Relaxed point defects in N2GaIn (P-4m2)

Each is one defect in a periodic cell, named by the atoms that it adds and removes. Nearby atoms may have rearranged, and its site needn't be the most stable one. Unless it was free, the lattice is the bulk crystal's, which may come from another functional.

Ga in place of one N atom (Ga33In32N63, charge -2), loosely relaxed in r2SCAN:
128
Lattice="6.6857 6.6857 0 -6.6857 6.6857 0 0 0 19.1322" pbc="T T T"
N 0.001 0 0.002
N -3.343 3.343 0
N 0 3.341 0.002
N 3.343 3.343 0
N -3.347 6.686 -0.002
N 0.001 6.686 0
N 3.348 6.686 -0.002
N 0 10.031 0.002
Ga 0.001 1.666 1.055
Ga -3.345 5.016 1.056
Ga 0.001 5.015 1.05
Ga 3.345 5.017 1.056
Ga -3.345 8.355 1.056
Ga 0 8.357 1.05
Ga 3.345 8.355 1.056
Ga 0 11.706 1.055
N -5.018 5.023 2.099
N -1.669 5.019 2.091
N 1.67 5.018 2.092
N 5.019 5.023 2.099
N -5.018 8.349 2.1
N 5.019 8.349 2.099
N -1.669 8.354 2.091
N 1.67 8.354 2.092
Ga -1.663 3.341 3.144
Ga 1.664 3.341 3.145
Ga -1.663 10.031 3.144
Ga 1.664 10.031 3.144
Ga -5.014 6.686 3.178
Ga -1.662 6.686 3.158
Ga 1.663 6.686 3.159
Ga 5.014 6.686 3.178
N -3.343 3.343 4.142
N 3.343 3.344 4.142
N 0 0.001 4.215
N 0 3.355 4.183
N -3.329 6.686 4.194
N 0 6.687 4.208
N 3.33 6.687 4.194
N 0 10.018 4.183
In 0 1.692 5.548
In -3.287 4.985 5.507
In 3.286 4.987 5.508
In -3.287 8.387 5.508
In 3.287 8.387 5.509
In -0.001 11.681 5.548
In 0 5.009 5.561
In 0.001 8.365 5.562
N -1.727 1.75 6.782
N 1.726 1.749 6.782
N -1.727 11.625 6.781
N 1.726 11.623 6.781
N -1.665 5.011 6.878
N 1.664 5.009 6.88
N -1.664 8.365 6.879
N 1.664 8.365 6.88
In -4.872 6.685 8.013
In 4.885 6.688 8.019
In -1.665 3.329 8.244
In 1.654 3.328 8.247
In -1.633 6.687 8.215
In 1.645 6.687 8.215
In -1.664 10.045 8.245
In 1.656 10.045 8.246
N -3.299 6.688 9.536
N 3.308 6.687 9.538
N -3.346 3.345 9.563
N 3.338 3.345 9.562
N -0.007 3.506 9.562
Ga -6.676 6.685 9.646
N 0.006 6.686 9.551
N -0.005 9.865 9.561
In -3.375 5.027 10.885
In 3.382 5.026 10.885
In 0.005 5.093 10.931
In -3.383 8.349 10.884
In -0.005 8.279 10.932
In 3.373 8.349 10.885
In -0.003 1.929 11.083
In 0.007 11.438 11.086
N -1.685 5.032 12.244
N 1.693 5.033 12.245
N -1.694 8.339 12.245
N 1.685 8.34 12.245
N -1.744 1.751 12.35
N 1.738 1.753 12.353
N -1.736 11.621 12.35
N 1.747 11.619 12.354
In -1.7 3.41 13.631
In 1.703 3.412 13.633
In -5.013 6.687 13.554
In -1.686 6.685 13.579
In 1.686 6.686 13.58
In 5.015 6.686 13.554
In -1.7 9.962 13.63
In 1.703 9.96 13.633
N 0.001 0 14.913
N 0.001 3.361 14.945
N -3.349 6.686 14.939
N 0 6.686 14.923
N 3.351 6.686 14.939
N 0 10.011 14.944
N -3.341 3.342 14.998
N 3.345 3.344 14.998
Ga 0 1.67 15.953
Ga -3.351 5.026 15.986
Ga 0 5.025 15.977
Ga 3.352 5.026 15.986
Ga -3.351 8.346 15.986
Ga 0 8.347 15.977
Ga 3.353 8.346 15.987
Ga 0 11.701 15.953
N -1.66 1.667 17.035
N 1.661 1.667 17.034
N -1.671 5.019 17.04
N 1.672 5.019 17.04
N -1.671 8.353 17.04
N 1.672 8.353 17.039
N -1.66 11.704 17.035
N 1.661 11.704 17.034
Ga -1.669 3.342 18.075
Ga 1.67 3.342 18.075
Ga -5.022 6.686 18.078
Ga -1.672 6.686 18.083
Ga 1.673 6.686 18.083
Ga 5.023 6.686 18.079
Ga -1.67 10.03 18.075
Ga 1.67 10.03 18.075

Ga in place of one N atom (Ga33In32N63, charge +3, atomic moments summing to 0.7 μB), relaxed in r2SCAN:
128
Lattice="6.6857 6.6857 0 -6.6857 6.6857 0 0 0 19.1322" pbc="T T T"
N 0 3.341 -0.001
N 0 10.03 -0.001
Ga 0.004 1.672 1.057
Ga -3.34 5.015 1.056
Ga 0.003 5.015 1.055
Ga 3.346 5.015 1.055
Ga -3.34 8.357 1.056
Ga 0.003 8.357 1.055
Ga 3.346 8.357 1.055
Ga 0.004 11.7 1.057
N -1.667 1.674 2.109
N -5.011 5.013 2.112
N -1.667 5.018 2.107
N 1.676 5.018 2.107
N -5.01 8.359 2.112
N -1.668 8.354 2.107
N 1.676 8.354 2.106
N -1.667 11.698 2.109
Ga 5.018 6.686 3.149
Ga -1.663 3.35 3.152
Ga 1.679 3.349 3.151
Ga -5.005 6.686 3.155
Ga -1.66 6.686 3.157
Ga 1.674 6.686 3.155
Ga -1.663 10.022 3.152
Ga 1.679 10.024 3.151
N 0.002 0.001 4.207
N -3.335 3.344 4.211
N 0.01 3.369 4.211
N -3.331 6.687 4.212
N 0.01 6.686 4.223
N 3.35 6.687 4.212
N -3.335 10.029 4.211
N 0.01 10.004 4.211
In 0.017 1.688 5.494
In -3.313 5.017 5.524
In 3.345 5.014 5.518
In -3.314 8.356 5.524
In 3.345 8.36 5.518
In 0.018 11.685 5.494
In 0.02 5.026 5.551
In 0.02 8.347 5.551
N -5.005 5.01 6.844
N -5.005 8.364 6.844
N -1.656 1.704 6.858
N -1.655 5.012 6.89
N 1.709 5.035 6.907
N 1.709 8.339 6.907
N -1.655 8.36 6.89
N -1.656 11.669 6.857
In -5.102 6.687 8.143
In 5.191 6.686 8.061
In -1.68 3.345 8.195
In 1.673 3.327 8.153
In -1.678 6.686 8.188
In 1.746 6.687 8.223
In -1.68 10.027 8.194
In 1.672 10.047 8.153
N -3.361 3.403 9.521
N 0.01 3.364 9.535
N -3.42 6.686 9.501
N 0.042 6.686 9.533
N -3.36 9.969 9.52
N 0.009 10.009 9.535
N 3.57 6.685 9.697
In 3.147 4.823 10.899
In -3.316 5.063 10.872
In -0.047 5.053 10.889
Ga 5.135 6.685 10.918
In -3.316 8.309 10.871
In -0.047 8.319 10.889
In 3.148 8.548 10.899
In 0.169 1.87 10.961
In 0.168 11.501 10.962
N -1.687 4.998 12.231
N 4.957 5.105 12.164
N 4.958 8.266 12.164
N -1.687 8.373 12.231
N -4.94 5 12.276
N 1.59 5.001 12.264
N -4.94 8.372 12.275
N 1.59 8.37 12.263
In -1.686 3.345 13.585
In 1.669 3.354 13.644
In -5.004 6.686 13.604
In -1.676 6.686 13.585
In 1.653 6.686 13.592
In -1.686 10.025 13.586
In 1.669 10.017 13.643
In 4.995 6.686 13.764
N -0.026 3.328 14.905
N 3.353 3.356 14.915
N -6.657 6.685 14.936
N -3.337 6.685 14.91
N -0.012 6.685 14.906
N 3.289 6.685 14.947
N -0.025 10.043 14.906
N 3.353 10.015 14.915
Ga 0.003 1.679 16.005
Ga -3.336 5.018 15.982
Ga -0.012 5.018 15.978
Ga 3.332 5.007 16.011
Ga -3.336 8.353 15.982
Ga -0.012 8.353 15.978
Ga 3.332 8.364 16.011
Ga 0.003 11.691 16.005
N -5.008 5.01 17.015
N -1.673 5.013 17.018
N 1.657 5.008 17.018
N 5.012 5.017 17.023
N -5.008 8.361 17.015
N -1.673 8.358 17.018
N 1.657 8.363 17.018
N 5.012 8.354 17.023
Ga -1.671 3.345 18.089
Ga 1.671 3.342 18.09
Ga -5.009 6.686 18.084
Ga -1.671 6.686 18.085
Ga 1.665 6.686 18.084
Ga 5.016 6.686 18.093
Ga -1.671 10.026 18.089
Ga 1.671 10.03 18.09
N -3.342 3.343 19.13
N 3.343 3.343 19.13
N -6.681 6.686 19.129
N -3.342 6.686 19.129
N -0.001 6.686 19.129
N 3.341 6.686 19.126

Ga in place of one N atom (Ga33In32N63, charge +1, atomic moments summing to 0.7 μB), loosely relaxed in r2SCAN:
128
Lattice="6.6857 6.6857 0 -6.6857 6.6857 0 0 0 19.1322" pbc="T T T"
N -0.002 3.34 -0.001
N -0.002 10.032 -0.001
Ga 0.002 1.669 1.06
Ga -3.342 5.016 1.059
Ga 0.001 5.014 1.056
Ga 3.345 5.015 1.058
Ga -3.342 8.356 1.059
Ga 0.001 8.357 1.056
Ga 3.345 8.356 1.058
Ga 0.002 11.702 1.06
N -1.668 1.671 2.106
N -5.013 5.016 2.107
N -1.668 5.017 2.101
N 1.673 5.017 2.099
N -5.013 8.356 2.107
N -1.668 8.354 2.101
N 1.673 8.355 2.099
N -1.668 11.701 2.106
Ga -1.665 3.349 3.158
Ga 1.678 3.347 3.155
Ga -5.006 6.686 3.166
Ga -1.661 6.686 3.161
Ga 1.671 6.686 3.157
Ga 5.017 6.686 3.163
Ga -1.665 10.024 3.158
Ga 1.678 10.025 3.155
N -3.336 3.346 4.194
N 0.01 3.37 4.202
N -6.683 6.687 4.205
N -3.327 6.686 4.204
N 0.009 6.686 4.218
N 3.341 6.687 4.202
N -3.336 10.027 4.194
N 0.01 10.003 4.201
In 0.022 1.692 5.51
In -3.309 5.014 5.531
In 3.338 5.01 5.521
In -3.309 8.359 5.531
In 3.339 8.363 5.522
In 0.022 11.681 5.509
In 0.021 5.025 5.561
In 0.022 8.348 5.561
N -1.674 1.707 6.825
N -4.985 5.009 6.825
N -4.984 8.364 6.825
N -1.674 11.667 6.824
N -1.649 5.01 6.891
N 1.703 5.035 6.908
N 1.703 8.339 6.908
N -1.649 8.364 6.89
In 5.32 6.687 8.06
In -1.677 3.325 8.191
In 1.673 3.314 8.153
In -5.207 6.687 8.172
In -1.694 6.687 8.196
In 1.784 6.687 8.239
In -1.677 10.048 8.19
In 1.673 10.06 8.153
N 0.012 3.337 9.543
N -3.358 3.398 9.519
N -3.444 6.685 9.484
N 0.046 6.687 9.528
N -3.358 9.973 9.519
N 0.011 10.038 9.543
N 3.605 6.685 9.69
In 3.154 4.836 10.893
In -0.046 5.042 10.874
In -3.31 5.067 10.858
In -3.311 8.304 10.857
In -0.047 8.334 10.874
In 3.153 8.534 10.893
In 0.185 1.813 10.956
Ga 5.149 6.686 10.953
In 0.186 11.562 10.955
N -1.681 5.001 12.229
N 4.933 5.081 12.207
N 4.932 8.29 12.207
N -1.683 8.37 12.23
N -4.918 4.991 12.29
N 1.586 5.002 12.262
N -4.919 8.381 12.29
N 1.585 8.369 12.262
In -1.691 3.346 13.575
In 1.667 3.36 13.635
In -4.999 6.686 13.595
In -1.676 6.686 13.57
In 1.649 6.686 13.58
In -1.692 10.025 13.576
In 1.667 10.011 13.635
In 4.986 6.686 13.762
N -0.027 3.331 14.914
N 3.349 3.354 14.928
N -6.658 6.685 14.941
N -3.334 6.685 14.917
N -0.014 6.685 14.911
N -0.027 10.04 14.914
N 3.349 10.017 14.928
N 3.281 6.685 14.961
Ga 0.002 1.681 15.999
Ga -3.338 5.017 15.976
Ga -0.014 5.017 15.973
Ga 3.328 5.005 16.009
Ga -3.338 8.353 15.976
Ga -0.014 8.354 15.973
Ga 3.328 8.366 16.009
Ga 0.002 11.69 15.999
N -5.01 5.011 17.02
N -1.675 5.013 17.023
N 1.653 5.008 17.026
N 5.011 5.018 17.026
N -5.01 8.36 17.02
N -1.675 8.358 17.023
N 1.653 8.363 17.026
N 5.011 8.353 17.026
Ga -1.673 3.344 18.087
Ga 1.668 3.341 18.089
Ga -5.012 6.685 18.083
Ga -1.673 6.686 18.084
Ga 1.663 6.686 18.084
Ga 5.014 6.685 18.091
Ga -1.673 10.027 18.087
Ga 1.668 10.03 18.089
N 3.342 3.343 19.13
N -6.683 6.686 19.128
N -3.344 6.686 19.129
N -0.004 6.686 19.129
N 3.34 6.686 19.126
N 3.342 10.028 19.13

Ga in place of one N atom (Ga33In32N63, charge -1, atomic moments summing to 0.7 μB), relaxed in r2SCAN:
128
Lattice="6.6857 6.6857 0 -6.6857 6.6857 0 0 0 19.1322" pbc="T T T"
N 0.001 0 -0.001
N -3.342 3.343 -0.001
N 0 3.339 0.002
N 3.343 3.343 -0.001
N 0 6.686 -0.001
N 0 10.033 0.002
Ga 0 5.015 1.047
Ga 0 8.358 1.047
Ga 0 1.664 1.053
Ga -3.345 5.017 1.053
Ga 3.345 5.017 1.053
Ga -3.345 8.355 1.053
Ga 3.345 8.355 1.053
Ga 0 11.708 1.053
N -5.017 5.026 2.099
N -1.668 5.017 2.091
N 1.668 5.017 2.091
N 5.018 5.025 2.099
N -5.017 8.347 2.099
N 5.017 8.347 2.099
N -1.668 8.355 2.09
N 1.668 8.356 2.09
Ga -1.663 3.339 3.136
Ga 1.663 3.339 3.136
Ga -1.661 6.686 3.149
Ga 1.661 6.686 3.149
Ga -1.663 10.034 3.136
Ga 1.663 10.034 3.136
Ga -5.013 6.686 3.174
Ga 5.013 6.686 3.174
N -3.343 3.344 4.141
N 3.343 3.343 4.141
N 0 0.002 4.215
N 0 3.351 4.184
N -3.326 6.687 4.195
N 0 6.687 4.208
N 3.325 6.687 4.194
N 0 10.023 4.184
In 0 1.687 5.544
In -3.285 4.986 5.499
In 3.283 4.985 5.498
In -3.284 8.387 5.5
In 3.283 8.388 5.498
In -0.001 11.687 5.544
In -0.001 5.008 5.55
In 0 8.367 5.55
N -1.732 1.747 6.782
N 1.73 1.745 6.785
N -1.732 11.629 6.782
N 1.729 11.628 6.784
N -1.66 5.006 6.886
N 1.659 5.005 6.886
N -1.659 8.37 6.887
N 1.659 8.369 6.886
In -4.84 6.686 8.013
In 4.842 6.688 8.012
In -1.668 3.322 8.238
In 1.667 3.322 8.239
In -1.628 6.688 8.209
In 1.629 6.687 8.209
In -1.668 10.054 8.238
In 1.668 10.052 8.239
N -3.277 6.687 9.542
N 3.278 6.687 9.542
N -3.343 3.344 9.565
N 3.343 3.344 9.565
N -0.001 3.392 9.588
N 0.001 6.686 9.567
Ga 6.684 6.685 9.573
N 0 9.979 9.587
In -3.357 5.028 10.886
In 3.365 5.028 10.885
In 0.004 5.059 10.921
In -3.363 8.346 10.885
In -0.002 8.312 10.921
In 3.36 8.346 10.885
In -0.001 1.853 11.145
In 0.006 11.518 11.145
N -1.676 5.022 12.242
N 1.683 5.023 12.242
N -1.681 8.349 12.242
N 1.679 8.349 12.242
N -4.928 4.954 12.349
N 4.937 4.955 12.346
N -4.934 8.418 12.348
N 4.932 8.416 12.347
In -1.701 3.404 13.634
In 1.703 3.405 13.635
In -4.999 6.686 13.588
In -1.676 6.686 13.575
In 1.678 6.686 13.575
In 5 6.685 13.588
In -1.701 9.968 13.634
In 1.703 9.967 13.636
N 0.001 0 14.915
N 0.001 3.359 14.938
N -3.332 6.686 14.943
N 0.001 6.686 14.921
N 3.334 6.686 14.943
N 0.001 10.012 14.938
N -3.341 3.343 14.991
N 3.344 3.343 14.991
Ga 0.001 1.672 15.958
Ga -3.346 5.024 15.995
Ga 0.001 5.024 15.98
Ga 3.348 5.024 15.995
Ga -3.346 8.348 15.995
Ga 0.001 8.347 15.98
Ga 3.348 8.347 15.995
Ga 0.001 11.698 15.958
N -1.661 1.667 17.031
N 1.663 1.668 17.031
N -1.668 5.018 17.039
N 1.669 5.018 17.039
N -1.668 8.354 17.039
N 1.669 8.354 17.039
N -1.661 11.704 17.031
N 1.663 11.704 17.031
Ga -1.669 3.341 18.078
Ga 1.669 3.341 18.077
Ga -5.021 6.686 18.079
Ga -1.671 6.686 18.084
Ga 1.671 6.686 18.084
Ga 5.022 6.686 18.079
Ga -1.669 10.03 18.078
Ga 1.669 10.03 18.077
N -3.346 6.686 19.128
N 3.347 6.686 19.128

In in place of one N atom (Ga32In33N63, charge +2), relaxed in r2SCAN:
128
Lattice="6.6857 6.6857 0 -6.6857 6.6857 0 0 0 19.1322" pbc="T T T"
N 0 0 0
N -3.344 3.343 0
N -0.001 3.337 0.006
N 3.342 3.343 0
N -0.001 6.686 0
N -0.001 10.035 0.006
Ga 0 1.663 1.048
Ga -3.345 5.018 1.046
Ga 0 5.016 1.04
Ga 3.345 5.019 1.046
Ga -3.345 8.354 1.046
Ga 0 8.356 1.04
Ga 3.345 8.354 1.046
Ga 0 11.71 1.048
N -5.018 5.024 2.103
N -1.67 5.021 2.09
N 1.669 5.021 2.09
N 5.018 5.025 2.102
N -5.018 8.35 2.103
N 5.018 8.349 2.102
N -1.67 8.352 2.09
N 1.669 8.352 2.09
Ga -1.66 3.344 3.113
Ga 1.661 3.346 3.115
Ga -1.656 6.687 3.133
Ga 1.658 6.687 3.135
Ga -1.66 10.029 3.113
Ga 1.661 10.027 3.115
Ga -5.008 6.687 3.155
Ga 5.008 6.687 3.155
N 3.345 3.35 4.129
N 3.344 10.024 4.129
N 0 0.002 4.21
N -0.001 3.382 4.182
N -3.322 6.687 4.204
N 0 6.687 4.22
N 3.324 6.687 4.205
N -0.001 9.992 4.182
In -0.002 1.706 5.474
In -3.247 4.966 5.454
In 3.256 4.975 5.465
In -3.247 8.407 5.454
In 3.255 8.399 5.466
In -0.001 11.668 5.473
In 0.001 5.021 5.556
In 0.001 8.353 5.556
N -1.722 1.79 6.749
N 1.729 1.803 6.735
N -1.721 11.583 6.749
N 1.729 11.57 6.735
N -1.666 5.011 6.917
N 1.665 5.012 6.917
N -1.665 8.361 6.918
N 1.664 8.361 6.918
In -4.735 6.687 7.738
In 4.761 6.687 7.789
In -1.675 3.322 8.235
In 1.676 3.323 8.234
In -1.664 6.686 8.231
In 1.657 6.685 8.231
In -1.675 10.051 8.235
In 1.676 10.051 8.234
N -3.478 6.686 9.517
N 3.453 6.687 9.519
N 0.001 3.219 9.615
N -3.343 3.344 9.565
N 3.343 3.344 9.565
In -6.635 6.685 9.551
N -0.006 6.686 9.573
N 0.001 10.152 9.616
In -3.368 5.012 10.896
In -0.004 5.019 10.907
In 3.361 5.014 10.895
In -3.369 8.361 10.895
In -0.004 8.352 10.908
In 3.361 8.359 10.895
In -0.006 1.913 11.363
In -0.006 11.458 11.364
N -1.68 5.02 12.214
N 1.672 5.02 12.214
N -1.682 8.35 12.214
N 1.673 8.351 12.214
N -4.893 4.961 12.388
N 4.885 4.962 12.388
N -4.893 8.411 12.387
N 4.885 8.409 12.388
In -1.669 6.685 13.576
In 1.663 6.686 13.576
In -1.718 3.433 13.671
In 1.713 3.433 13.671
In -4.981 6.686 13.66
In 4.975 6.686 13.661
In -1.719 9.938 13.671
In 1.713 9.938 13.671
N -0.003 3.363 14.927
N -0.003 6.685 14.913
N 6.683 6.685 14.922
N -0.003 10.007 14.927
N 3.34 3.343 15.002
N -3.307 6.685 14.952
N 3.301 6.686 14.952
N 3.34 10.028 15.002
Ga -0.002 1.678 15.976
Ga -3.343 5.024 16.018
Ga -0.002 5.028 15.997
Ga 3.34 5.024 16.018
Ga -3.343 8.347 16.018
Ga -0.002 8.342 15.997
Ga 3.34 8.347 16.018
Ga -0.002 11.692 15.976
N -1.664 1.668 17.03
N 1.661 1.668 17.029
N -1.667 5.016 17.043
N 1.664 5.016 17.043
N -1.667 8.356 17.043
N 1.664 8.356 17.042
N -1.664 11.703 17.03
N 1.661 11.703 17.029
Ga -1.668 3.341 18.085
Ga 1.667 3.341 18.085
Ga -5.024 6.686 18.083
Ga -1.671 6.686 18.091
Ga 1.669 6.686 18.091
Ga 5.023 6.686 18.083
Ga -1.669 10.031 18.085
Ga 1.667 10.031 18.085
N -3.351 6.686 19.127
N 3.348 6.686 19.126

In in place of one N atom (Ga32In33N63, charge +4), loosely relaxed in r2SCAN:
128
Lattice="6.6857 6.6857 0 -6.6857 6.6857 0 0 0 19.1322" pbc="T T T"
N -3.34 6.711 0.002
N 3.343 6.711 0.002
Ga -3.277 8.427 0.942
Ga 3.28 8.426 0.942
Ga 0.002 11.725 0.9
Ga 0.001 1.689 0.993
Ga -3.255 5.027 0.974
Ga 0.001 5.022 1.002
Ga 3.257 5.027 0.975
Ga 0.001 8.38 1.002
N -1.703 1.739 2.047
N 1.705 1.739 2.047
N -1.656 5.024 2.111
N 1.657 5.024 2.111
N -1.655 8.378 2.098
N 1.657 8.377 2.097
N -5.066 5.07 2.171
N 5.067 5.07 2.172
Ga -4.496 6.831 2.9
Ga 4.497 6.832 2.901
Ga -1.585 6.693 3.146
Ga 1.586 6.693 3.146
Ga -1.669 3.365 3.174
Ga 1.671 3.365 3.174
Ga -1.741 9.975 3.187
Ga 1.742 9.975 3.187
In 0.001 12.352 3.756
N 0 3.259 4.217
N -3.325 3.354 4.234
N 3.327 3.354 4.234
N -3.216 6.715 4.247
N 0 6.677 4.24
N 3.217 6.715 4.248
N 0 10.145 4.262
In -0.001 1.619 5.602
In -3.323 5.023 5.584
In 0.001 4.96 5.574
In 3.324 5.023 5.584
In -0.001 8.265 5.626
In -3.331 8.388 5.615
In 3.329 8.389 5.616
In 0.001 11.26 6.237
N -1.658 5.007 6.886
N 1.659 5.006 6.886
N -5.02 8.313 6.885
N 5.018 8.315 6.886
N -1.664 8.38 6.922
N 1.662 8.378 6.922
N -4.863 4.973 7.043
N 4.865 4.974 7.043
In -1.652 3.341 8.243
In 1.651 3.339 8.243
In -4.992 6.709 8.323
In -1.662 6.66 8.26
In 1.661 6.659 8.26
In 4.99 6.71 8.323
In -1.753 9.942 8.405
In 1.752 9.94 8.405
N -0.001 0.003 9.581
N -3.256 3.324 9.628
N -0.001 3.342 9.56
N 3.255 3.324 9.627
N -3.311 6.693 9.592
N -0.001 6.689 9.571
N 3.31 6.693 9.591
N -0.001 10.031 9.587
In 0.001 1.687 10.922
In -3.324 5.021 10.939
In -0.001 5.012 10.914
In 3.322 5.021 10.939
In 0 8.343 10.937
In -0.001 11.709 10.934
In -3.356 8.341 10.964
In 3.357 8.34 10.964
N -5.009 5.027 12.235
N -1.657 5.027 12.247
N 1.655 5.027 12.247
N 5.007 5.026 12.234
N -1.669 8.369 12.247
N 1.669 8.37 12.247
N -1.654 1.679 12.253
N 1.654 1.679 12.254
In -1.667 3.356 13.569
In 1.668 3.356 13.569
In -5.015 6.694 13.569
In -1.666 6.696 13.57
In 1.668 6.697 13.569
In 5.017 6.694 13.568
In -1.671 10.044 13.565
In 1.672 10.044 13.565
N 0.001 0.018 14.907
N -3.343 3.361 14.905
N 0.001 3.359 14.915
N 3.344 3.361 14.905
N -3.341 6.703 14.905
N 0.001 6.703 14.913
N 3.342 6.703 14.905
N 0.001 10.048 14.908
Ga 0.001 1.686 15.932
Ga -3.339 5.032 15.928
Ga 0.001 5.031 15.932
Ga 3.342 5.032 15.928
Ga -3.339 8.374 15.926
Ga 0.001 8.373 15.929
Ga 3.341 8.374 15.926
Ga 0.001 11.723 15.925
N -1.678 1.692 17.007
N 1.679 1.692 17.007
N -5.014 5.044 17.001
N -1.671 5.036 17.009
N 1.673 5.036 17.009
N 5.017 5.044 17.001
N -1.671 8.378 17.011
N 1.674 8.377 17.011
Ga -1.658 3.363 18.013
Ga 1.661 3.362 18.013
Ga -5.005 6.711 18.017
Ga -1.653 6.705 18.021
Ga 1.656 6.704 18.022
Ga 5.007 6.711 18.016
Ga -1.659 10.06 17.997
Ga 1.662 10.059 17.997
N 0.001 0.031 19.102
N -3.362 3.394 19.095
N 0.001 3.356 19.114
N 3.364 3.395 19.095
N 0.001 6.705 19.123
N 0.002 10.05 19.106

In in place of one N atom (Ga32In33N63, charge -2), loosely relaxed in r2SCAN:
128
Lattice="6.6857 6.6857 0 -6.6857 6.6857 0 0 0 19.1322" pbc="T T T"
N -0.008 3.34 0.009
N 3.337 3.342 0.007
N -3.355 6.686 0.004
N -0.006 6.686 0.007
N 3.344 6.686 0.006
N 6.676 6.686 0.008
N -0.008 10.032 0.009
N 3.337 10.03 0.007
Ga -0.01 1.664 1.056
Ga -3.352 5.019 1.058
Ga -0.009 5.016 1.052
Ga 3.338 5.017 1.058
Ga -3.352 8.353 1.058
Ga -0.009 8.356 1.052
Ga 3.339 8.355 1.058
Ga -0.01 11.708 1.056
N 1.656 1.659 2.095
N -5.03 5.029 2.095
N -1.679 5.023 2.092
N 1.66 5.018 2.088
N 5.008 5.021 2.102
N -1.678 8.35 2.092
N 1.66 8.355 2.088
N 5.008 8.352 2.102
Ga -1.675 3.349 3.137
Ga 1.648 3.335 3.13
Ga 1.643 6.687 3.147
Ga -1.675 10.025 3.136
Ga 1.648 10.039 3.13
Ga -5.02 6.687 3.178
Ga -1.676 6.687 3.167
Ga 5.005 6.687 3.175
N -3.364 3.373 4.125
N -3.364 10.001 4.125
N -0.01 3.367 4.176
N -3.343 6.687 4.205
N -0.014 6.688 4.211
N 3.312 6.687 4.177
N 6.677 6.687 4.21
N -0.01 10.007 4.176
In -0.009 1.701 5.529
In -3.309 4.99 5.527
In 3.235 4.966 5.459
In -3.308 8.385 5.527
In 3.235 8.407 5.459
In -0.01 11.673 5.529
In -0.028 5.012 5.569
In -0.029 8.362 5.57
N -1.765 1.814 6.714
N -1.766 11.559 6.714
N 1.696 1.757 6.797
N 1.696 11.617 6.797
N -1.686 5.007 6.897
N 1.65 5.019 6.875
N -1.686 8.368 6.898
N 1.65 8.355 6.875
In 4.714 6.687 7.794
In -4.955 6.688 8.017
In 1.684 3.349 8.249
In -1.716 6.687 8.228
In 1.578 6.687 8.227
In 1.683 10.024 8.25
In -1.635 3.319 8.259
In -1.634 10.056 8.261
N -3.408 6.686 9.547
N -0.069 6.683 9.549
N 3.298 6.688 9.51
N -3.321 3.346 9.569
N 0.034 3.512 9.571
N 0.034 9.854 9.572
N -3.321 10.027 9.57
In 6.403 6.68 9.692
In -3.365 5.019 10.901
In 3.406 5.031 10.885
In 0.009 5.107 10.94
In 0.01 8.259 10.94
In 3.406 8.343 10.885
In -3.365 8.354 10.901
In 0.022 2.009 11.172
In 0.021 11.355 11.176
N 1.703 5.033 12.245
N 1.704 8.336 12.246
N -1.68 5.033 12.257
N -1.679 8.338 12.257
N -1.753 1.766 12.395
N -4.915 4.929 12.381
N -4.914 8.441 12.381
N -1.755 11.604 12.398
In -5.012 6.685 13.576
In -1.686 6.686 13.597
In 1.69 6.685 13.59
In 5.011 6.686 13.575
In -1.712 3.428 13.668
In 1.712 3.427 13.655
In -1.713 9.942 13.67
In 1.713 9.943 13.655
N 0 -0.001 14.929
N 0.002 6.685 14.938
N 3.336 3.339 15.031
N 0.003 3.368 14.962
N -3.35 6.685 14.956
N 3.346 6.685 14.959
N 0.003 10.003 14.961
N 3.337 10.032 15.031
Ga -0.002 1.672 15.962
Ga -3.358 5.029 16.009
Ga -0.001 5.028 16
Ga 3.348 5.028 16.008
Ga -3.359 8.342 16.008
Ga -0.001 8.343 15.999
Ga 3.349 8.344 16.008
Ga -0.002 11.699 15.961
N -1.662 1.667 17.046
N -1.662 11.704 17.047
N 1.653 1.666 17.051
N -1.675 5.021 17.055
N 1.668 5.021 17.058
N -1.675 8.351 17.054
N 1.668 8.351 17.058
N 1.653 11.706 17.051
Ga -1.675 3.342 18.083
Ga 1.663 3.342 18.086
Ga -5.031 6.686 18.09
Ga -1.678 6.686 18.095
Ga 1.668 6.686 18.098
Ga 5.017 6.686 18.085
Ga -1.675 10.03 18.083
Ga 1.664 10.03 18.085
